Relaxed structures from a DFT study of TiCl4 adsorbed on amorphous Al2O3 with 7.2 F per nm²

They can include metastable forms and reference structures, such as a clean host or a free molecule. Learned potentials proposed many of the starting structures, and made any amorphous part.

A slab (Al36Cl4F8H6O53Ti), relaxed in r2SCAN+rVV10 with the first 52 atoms held:
108
Lattice="10.3634 0 0 -0.0736 10.699 0 0 0 32" pbc="T T F"
H 0.559 4.656 5
H 9.607 0.713 5.199
H 5.632 10.403 5.731
O 0.467 5.129 5.829
O 9.748 10.666 5.761
H 9.216 6.821 6.071
O 5.081 10.394 6.52
H 5.85 3.325 6.611
H 1.074 0.032 6.696
O 8.667 6.339 6.703
O 9.895 2.857 6.856
O 7.309 9.059 6.923
O 7.394 1.112 7.008
O 5.21 2.731 7.013
O 2.407 3.369 7.13
Al 9.449 4.684 7.081
Al 1.776 5.05 7.104
O 2.843 6.349 7.106
Al 8.641 10.293 7.097
O 1.708 0.529 7.281
Al 1.059 2.227 7.485
Al 5.694 1.061 7.626
O 7.882 4.029 7.639
O 9.609 8.793 7.656
Al 8.473 2.212 7.85
Al 5.698 9.097 7.78
Al 8.071 7.673 7.858
O 3.776 9.044 8.201
Al 3.864 3.176 8.336
O 0.419 4.942 8.326
O 9.387 0.712 8.424
Al 3.141 7.388 8.432
O 4.031 1.361 8.509
O 6.329 7.542 8.528
Al 2.936 10.63 8.5
O 5.972 10.427 8.972
Al 6.879 4.149 9.114
O 0.801 2.328 9.245
O 5.134 4.168 9.174
Al 10.305 8.272 9.16
O 1.593 7.613 9.329
O 9.011 7.104 9.36
O 7.605 2.534 9.503
O 2.728 4.054 9.619
Al 0.226 0.58 9.739
O 4.096 6.629 9.674
Al 0.954 4.024 9.782
O 1.936 10.629 9.955
O 7.274 5.504 10.122
Al 5.875 6.843 10.183
O 9.971 9.604 10.252
Al 4.009 4.947 10.604
Al 5.948 10.079 10.634
Al 8.893 5.904 10.684
O 10.036 4.522 10.912
Al 1.962 7.364 11.035
Al 8.169 1.827 11.061
O 6.384 8.426 11.218
O 9.87 1.277 11.262
O 2.355 5.764 11.371
O 7.031 0.533 11.496
O 5.268 5.837 11.581
O 4.477 10.535 11.551
O 0.291 7.489 11.686
Al 2.61 10.429 11.671
Al 10.035 9.174 11.917
O 2.826 8.55 12.023
O 8.112 3.129 12.249
O 2.377 1.443 12.307
O 3.559 3.964 12.322
O 8.654 5.91 12.509
O 0.951 10.146 12.536
Al 5.603 0.544 12.849
Al 0.596 1.146 12.817
O 5.5 2.309 12.792
Al 9.582 4.209 12.782
Al 7.058 8.57 12.941
Al 2.357 5.101 13.007
O 8.814 8.565 12.981
Al 3.686 2.381 13.09
F 0.278 2.831 13.248
Al 5.152 5.962 13.294
Al 10.067 6.902 13.345
O 0.627 5.317 13.4
Al 6.863 3.156 13.511
F 9.279 0.619 13.672
Al 2.82 8.019 13.731
O 3.471 6.367 13.766
O 6.461 7.142 13.771
O 6.601 10.121 13.763
F 4.208 0.775 13.969
O 6.193 4.72 13.99
Al 7.668 5.797 14.113
F 1.114 7.801 14.168
O 8.611 4.26 14.424
Al 7.899 0.34 14.716
F 3.672 9.015 14.708
F 9.003 6.774 14.823
O 7.344 2.024 14.863
Cl 3.016 3.456 15.01
Cl 1.373 0.757 15.173
Al 8.293 3.234 15.844
F 8.259 10.234 16.071
O 9.659 2.403 16.49
Ti 1.008 2.647 16.563
F 7.351 4.164 16.83
Cl 0.928 4.876 16.839
Cl 1.765 1.878 18.445

A slab (Al36Cl4F8H6O53Ti), relaxed in r2SCAN+rVV10 with the first 52 atoms held:
108
Lattice="10.3634 0 0 -0.0736 10.699 0 0 0 32" pbc="T T F"
H 0.559 4.656 5
H 9.607 0.713 5.199
H 5.632 10.403 5.731
O 0.467 5.129 5.829
O 9.748 10.666 5.761
H 9.216 6.821 6.071
O 5.081 10.394 6.52
H 5.85 3.325 6.611
H 1.074 0.032 6.696
O 8.667 6.339 6.703
O 9.895 2.857 6.856
O 7.309 9.059 6.923
O 7.394 1.112 7.008
O 5.21 2.731 7.013
O 2.407 3.369 7.13
Al 9.449 4.684 7.081
Al 1.776 5.05 7.104
O 2.843 6.349 7.106
Al 8.641 10.293 7.097
O 1.708 0.529 7.281
Al 1.059 2.227 7.485
Al 5.694 1.061 7.626
O 7.882 4.029 7.639
O 9.609 8.793 7.656
Al 8.473 2.212 7.85
Al 5.698 9.097 7.78
Al 8.071 7.673 7.858
O 3.776 9.044 8.201
Al 3.864 3.176 8.336
O 0.419 4.942 8.326
O 9.387 0.712 8.424
Al 3.141 7.388 8.432
O 4.031 1.361 8.509
O 6.329 7.542 8.528
Al 2.936 10.63 8.5
O 5.972 10.427 8.972
Al 6.879 4.149 9.114
O 0.801 2.328 9.245
O 5.134 4.168 9.174
Al 10.305 8.272 9.16
O 1.593 7.613 9.329
O 9.011 7.104 9.36
O 7.605 2.534 9.503
O 2.728 4.054 9.619
Al 0.226 0.58 9.739
O 4.096 6.629 9.674
Al 0.954 4.024 9.782
O 1.936 10.629 9.955
O 7.274 5.504 10.122
Al 5.875 6.843 10.183
O 9.971 9.604 10.252
Al 4.009 4.947 10.604
Al 8.887 5.919 10.709
Al 5.896 10.1 10.682
O 10.08 4.568 10.916
Al 8.121 1.861 11.042
Al 1.992 7.232 11.042
O 9.809 1.289 11.218
O 6.337 8.402 11.236
O 7.005 0.581 11.474
O 2.48 5.62 11.543
O 5.207 5.753 11.642
O 0.319 7.438 11.664
Al 2.623 10.428 11.671
O 4.468 10.576 11.659
Al 10.089 9.133 11.909
O 2.776 8.533 11.968
O 8.026 3.259 12.086
O 2.297 1.464 12.266
O 5.192 2.581 12.275
O 8.597 5.931 12.492
O 0.931 10.192 12.574
Al 0.502 1.208 12.665
Al 9.491 4.258 12.791
Al 5.745 0.754 12.914
Al 3.6 2.372 13.028
Al 7.059 8.545 12.989
O 8.839 8.536 12.95
F 0.245 2.865 13.175
Al 6.622 3.289 13.185
Al 2.217 5.228 13.289
Al 9.909 6.936 13.338
Al 5.098 6.046 13.369
O 0.5 5.402 13.49
O 3.087 3.842 13.648
Al 2.707 8.158 13.717
O 6.645 10.08 13.739
F 9.427 0.731 13.822
O 3.42 6.544 13.852
O 6.443 7.135 13.868
F 4.26 1.063 14.017
O 6.774 1.782 14.037
O 6.048 4.721 14.017
F 1.015 7.874 14.146
O 8.527 4.15 14.341
Al 7.539 5.705 14.465
F 3.358 9.359 14.617
Al 7.859 0.593 14.7
F 8.945 6.779 14.857
O 8.339 1.896 16.058
Al 8.675 3.708 16.064
F 7.53 5.15 16.237
Cl 8.252 9.804 16.3
F 10.253 3.997 16.471
Ti 8.284 1.171 17.769
Cl 8.11 3.351 18.48
Cl 6.428 0.444 18.673
Cl 10.12 0.584 18.783

A slab (Al36Cl4F8H6O53Ti), relaxed in r2SCAN+rVV10 with the first 52 atoms held:
108
Lattice="10.3634 0 0 -0.0736 10.699 0 0 0 32" pbc="T T F"
H 0.559 4.656 5
H 9.607 0.713 5.199
H 5.632 10.403 5.731
O 0.467 5.129 5.829
O 9.748 10.666 5.761
H 9.216 6.821 6.071
O 5.081 10.394 6.52
H 5.85 3.325 6.611
H 1.074 0.032 6.696
O 8.667 6.339 6.703
O 9.895 2.857 6.856
O 7.309 9.059 6.923
O 7.394 1.112 7.008
O 5.21 2.731 7.013
O 2.407 3.369 7.13
Al 9.449 4.684 7.081
Al 1.776 5.05 7.104
O 2.843 6.349 7.106
Al 8.641 10.293 7.097
O 1.708 0.529 7.281
Al 1.059 2.227 7.485
Al 5.694 1.061 7.626
O 7.882 4.029 7.639
O 9.609 8.793 7.656
Al 8.473 2.212 7.85
Al 5.698 9.097 7.78
Al 8.071 7.673 7.858
O 3.776 9.044 8.201
Al 3.864 3.176 8.336
O 0.419 4.942 8.326
O 9.387 0.712 8.424
Al 3.141 7.388 8.432
O 4.031 1.361 8.509
O 6.329 7.542 8.528
Al 2.936 10.63 8.5
O 5.972 10.427 8.972
Al 6.879 4.149 9.114
O 0.801 2.328 9.245
O 5.134 4.168 9.174
Al 10.305 8.272 9.16
O 1.593 7.613 9.329
O 9.011 7.104 9.36
O 7.605 2.534 9.503
O 2.728 4.054 9.619
Al 0.226 0.58 9.739
O 4.096 6.629 9.674
Al 0.954 4.024 9.782
O 1.936 10.629 9.955
O 7.274 5.504 10.122
Al 5.875 6.843 10.183
O 9.971 9.604 10.252
Al 4.009 4.947 10.604
Al 8.883 5.936 10.706
Al 5.893 10.097 10.683
O 10.069 4.577 10.902
Al 8.131 1.848 11.04
Al 1.98 7.237 11.044
O 9.815 1.277 11.222
O 6.337 8.398 11.243
O 6.99 0.588 11.481
O 2.477 5.624 11.535
O 5.208 5.746 11.645
O 0.304 7.441 11.663
Al 2.61 10.422 11.668
O 4.458 10.563 11.654
Al 10.073 9.139 11.915
O 2.771 8.528 11.972
O 8.002 3.254 12.083
O 2.282 1.458 12.242
O 5.145 2.561 12.242
O 8.596 5.934 12.488
O 0.929 10.176 12.585
Al 0.502 1.191 12.712
Al 9.5 4.269 12.735
Al 5.707 0.742 12.909
Al 3.561 2.362 13.025
Al 7.049 8.538 13.002
O 8.83 8.528 12.966
F 0.228 2.882 13.085
Al 6.557 3.269 13.116
Al 2.225 5.238 13.278
Al 9.903 6.937 13.35
Al 5.105 6.041 13.372
O 0.511 5.412 13.481
O 3.099 3.853 13.637
F 9.309 0.652 13.702
Al 2.705 8.161 13.724
O 6.604 10.079 13.736
O 3.428 6.544 13.851
O 6.451 7.118 13.888
F 4.233 1.057 14.008
O 6.074 4.702 13.989
O 6.717 1.811 14.059
F 1.013 7.87 14.152
O 8.632 4.176 14.318
Al 7.554 5.661 14.465
F 3.396 9.341 14.619
Al 7.795 0.608 14.686
F 8.93 6.749 14.884
Cl 1.279 1.556 15.513
Al 8.718 3.595 15.947
O 8.622 1.797 15.953
F 7.483 4.902 16.24
Cl 8.125 9.811 16.299
Ti 9.995 0.724 16.837
F 9.962 4.011 16.941
Cl 0.7 9.544 17.212
Cl 9.943 1.54 18.838

A slab (Al36F8H6O53), relaxed in r2SCAN+rVV10 with the first 52 atoms held:
103
Lattice="10.3634 0 0 -0.0736 10.699 0 0 0 28" pbc="T T F"
H 0.559 4.656 5
H 9.607 0.713 5.199
H 5.632 10.403 5.731
O 0.467 5.129 5.829
O 9.748 10.666 5.761
H 9.216 6.821 6.071
O 5.081 10.394 6.52
H 5.85 3.325 6.611
H 1.074 0.032 6.696
O 8.667 6.339 6.703
O 9.895 2.857 6.856
O 7.309 9.059 6.923
O 7.394 1.112 7.008
O 5.21 2.731 7.013
O 2.407 3.369 7.13
Al 9.449 4.684 7.081
Al 1.776 5.05 7.104
O 2.843 6.349 7.106
Al 8.641 10.293 7.097
O 1.708 0.529 7.281
Al 1.059 2.227 7.485
Al 5.694 1.061 7.626
O 7.882 4.029 7.639
O 9.609 8.793 7.656
Al 8.473 2.212 7.85
Al 5.698 9.097 7.78
Al 8.071 7.673 7.858
O 3.776 9.044 8.201
Al 3.864 3.176 8.336
O 0.419 4.942 8.326
O 9.387 0.712 8.424
Al 3.141 7.388 8.432
O 4.031 1.361 8.509
O 6.329 7.542 8.528
Al 2.936 10.63 8.5
O 5.972 10.427 8.972
Al 6.879 4.149 9.114
O 0.801 2.328 9.245
O 5.134 4.168 9.174
Al 10.305 8.272 9.16
O 1.593 7.613 9.329
O 9.011 7.104 9.36
O 7.605 2.534 9.503
O 2.728 4.054 9.619
Al 0.226 0.58 9.739
O 4.096 6.629 9.674
Al 0.954 4.024 9.782
O 1.936 10.629 9.955
O 7.274 5.504 10.122
Al 5.875 6.843 10.183
O 9.971 9.604 10.252
Al 4.009 4.947 10.604
Al 8.89 5.926 10.706
Al 5.928 10.063 10.669
O 10.071 4.566 10.922
Al 1.989 7.253 11.047
Al 8.124 1.834 11.068
O 9.834 1.29 11.23
O 6.344 8.361 11.177
O 7.028 0.533 11.504
O 2.47 5.634 11.514
O 4.435 10.58 11.549
O 5.209 5.687 11.646
O 0.312 7.449 11.667
Al 2.619 10.405 11.653
Al 10.062 9.155 11.911
O 2.801 8.521 11.99
O 8.099 3.15 12.239
O 2.379 1.451 12.316
O 8.624 5.912 12.509
O 0.953 10.189 12.521
O 5.406 2.33 12.648
Al 0.573 1.218 12.662
Al 9.571 4.248 12.814
Al 5.618 0.527 12.907
O 8.806 8.534 12.921
Al 7.011 8.546 12.982
F 0.387 2.921 13.112
Al 3.677 2.299 13.162
Al 2.266 5.234 13.247
Al 5.109 5.93 13.382
Al 9.959 6.976 13.36
Al 6.794 3.115 13.458
O 3.273 3.897 13.503
O 0.557 5.427 13.491
Al 2.752 8.142 13.742
O 6.256 9.895 13.656
O 6.446 7.067 13.769
F 9.698 0.808 13.909
O 3.449 6.518 13.856
O 6.177 4.667 14.02
F 4.207 0.938 14.136
F 1.034 7.883 14.142
Al 7.643 5.757 14.162
O 8.678 4.294 14.428
F 3.284 9.325 14.724
O 7.288 2.046 14.771
F 8.929 6.816 14.845
Al 8.577 0.871 15.322
F 8.3 9.983 15.698
Al 8.275 3.305 15.849
O 9.281 2.041 16.361
F 7.403 4.437 16.704
